Relaxed structures: In(101) on TaN-ended Ta2N(−12−11) (ε-Fe2N structure)

The metal film is strained to fit the substrate, and the learned potential PET-MAD placed it. DFT then relaxed the substrate's upper half and the film's two nearest planes, with the rest of the film rigid.

The strained film alone (44 In atoms), relaxed in r2SCAN+rVV10:
44
Lattice="5.7922 7.0747 0 -8.6411 7.0747 0 0 0 29.8488" pbc="T T F"
In -3.553 3.114 15.656
In 4.386 8.098 15.836
In 0.428 3.522 15.868
In -4.824 5.867 15.879
In -2.915 8.277 15.912
In -5.142 10.181 15.896
In -1.665 5.534 15.963
In -7.122 7.699 16.005
In 2.46 5.884 16.118
In 0.231 8.003 16.14
In -1.306 10.906 16.088
In -2.89 2.656 18.673
In -4.725 5.168 18.812
In 4.675 7.182 18.752
In -3.467 8.47 18.845
In -5.309 11.098 18.832
In -2.194 11.773 18.844
In 0.229 3.242 18.867
In -1.606 5.851 18.932
In 1.461 6.618 18.897
In -6.539 7.722 18.936
In -0.319 9.227 18.881
In 0.406 1.222 21.566
In -1.424 3.795 21.566
In 1.727 4.438 21.566
In -6.405 5.724 21.566
In -3.254 6.367 21.566
In -0.103 7.011 21.566
In 3.048 7.654 21.566
In -5.084 8.94 21.566
In -1.933 9.583 21.566
In 1.218 10.226 21.566
In -3.763 12.156 21.566
In -1.399 1.74 24.265
In 1.752 2.384 24.265
In -3.229 4.313 24.265
In -0.078 4.956 24.265
In 3.073 5.599 24.265
In -5.059 6.886 24.265
In -1.908 7.529 24.265
In 1.243 8.172 24.265
In -3.738 10.101 24.265
In -0.587 10.745 24.265
In -2.417 13.317 24.265

The substrate's slab alone (24 N and 48 Ta atoms), relaxed in r2SCAN+rVV10:
72
Lattice="5.7922 7.0747 0 -8.6411 7.0747 0 0 0 29.8488" pbc="T T F"
N -0.527 0.43 5.5
N -1.951 7.505 5.5
N -0.261 4.167 6.297
Ta -7.742 6.339 6.347
Ta -0.525 6.339 6.347
N -5.561 6.509 6.298
N 1.656 6.509 6.298
N -1.685 11.241 6.297
Ta -2.348 4.039 6.504
Ta -5.846 8.58 6.499
Ta 1.37 8.58 6.499
Ta -3.772 11.113 6.504
Ta -0.062 2.023 6.606
Ta -3.421 6.739 6.606
Ta 3.796 6.739 6.606
Ta -1.487 9.098 6.606
Ta -5.412 4.431 6.736
Ta 1.805 4.431 6.736
N -5.324 10.266 7.622
N 1.892 10.266 7.622
Ta -2.381 1.95 8.574
Ta -0.414 4.303 8.619
Ta -5.725 6.631 8.619
Ta 1.492 6.631 8.619
Ta -3.805 9.024 8.574
Ta -1.838 11.378 8.619
N -0.253 2.177 8.788
N -3.608 6.893 8.788
N 3.608 6.893 8.788
N -1.678 9.251 8.788
Ta -0.047 0.038 8.975
Ta 1.884 2.397 8.974
Ta -3.403 4.754 8.974
Ta 3.814 4.754 8.974
Ta -1.471 7.113 8.975
Ta 0.46 9.472 8.974
N -7.213 5.905 9.959
N 0.004 5.905 9.959
Ta -0.452 2.338 10.933
Ta -5.747 4.704 10.924
Ta 1.47 4.704 10.924
Ta -3.807 7.055 10.933
Ta 3.41 7.055 10.933
Ta -1.876 9.412 10.933
N 1.69 2.588 11.161
N -3.629 4.906 11.161
N 3.587 4.906 11.161
N 0.265 9.663 11.161
Ta -3.387 2.772 11.309
Ta -1.484 5.171 11.288
Ta -6.787 7.508 11.289
Ta 0.429 7.508 11.289
Ta -4.811 9.847 11.309
Ta -2.909 12.245 11.288
N -3.304 8.611 12.316
N 3.912 8.611 12.316
Ta -1.786 7.37 13.18
Ta 5.43 7.369 13.18
Ta 1.486 2.688 13.252
Ta -3.767 5.086 13.253
Ta 3.45 5.086 13.253
Ta 0.062 9.762 13.252
Ta -1.372 3.214 13.462
Ta -6.682 5.47 13.458
Ta 0.535 5.47 13.458
Ta -4.846 7.783 13.465
Ta 2.37 7.783 13.465
Ta -2.796 10.288 13.462
N -1.635 5.28 13.637
N -6.924 7.634 13.636
N 0.292 7.634 13.636
N -3.06 12.355 13.637

The strained film alone (44 In atoms), relaxed in r2SCAN+rVV10:
44
Lattice="5.7922 7.0747 0 -8.6411 7.0747 0 0 0 29.8488" pbc="T T F"
In -0.223 0.458 15.639
In -2.053 3.03 15.639
In 1.097 3.674 15.639
In -3.883 5.603 15.639
In -0.733 6.246 15.639
In 2.418 6.889 15.639
In -5.713 8.176 15.639
In -2.563 8.819 15.639
In 0.588 9.462 15.639
In -4.393 11.391 15.639
In -1.242 12.034 15.639
In 1.238 1.754 18.365
In -3.743 3.684 18.365
In -0.592 4.327 18.365
In 2.559 4.97 18.365
In -5.573 6.256 18.365
In -2.422 6.899 18.365
In 0.729 7.542 18.365
In 3.88 8.186 18.365
In -4.252 9.472 18.365
In -1.101 10.115 18.365
In -2.932 12.688 18.365
In -0.521 2.163 21.116
In -2.351 4.736 21.116
In 0.8 5.379 21.116
In 3.951 6.022 21.116
In -7.332 6.665 21.116
In -4.181 7.308 21.116
In -1.03 7.952 21.116
In 2.121 8.595 21.116
In -6.011 9.881 21.116
In -2.86 10.524 21.116
In 0.29 11.167 21.116
In -2.326 2.681 23.815
In 0.825 3.325 23.815
In -4.156 5.254 23.815
In -1.005 5.897 23.815
In 2.146 6.54 23.815
In 5.296 7.184 23.815
In -5.986 7.827 23.815
In -2.835 8.47 23.815
In 0.315 9.113 23.815
In -4.665 11.042 23.815
In -1.515 11.686 23.815
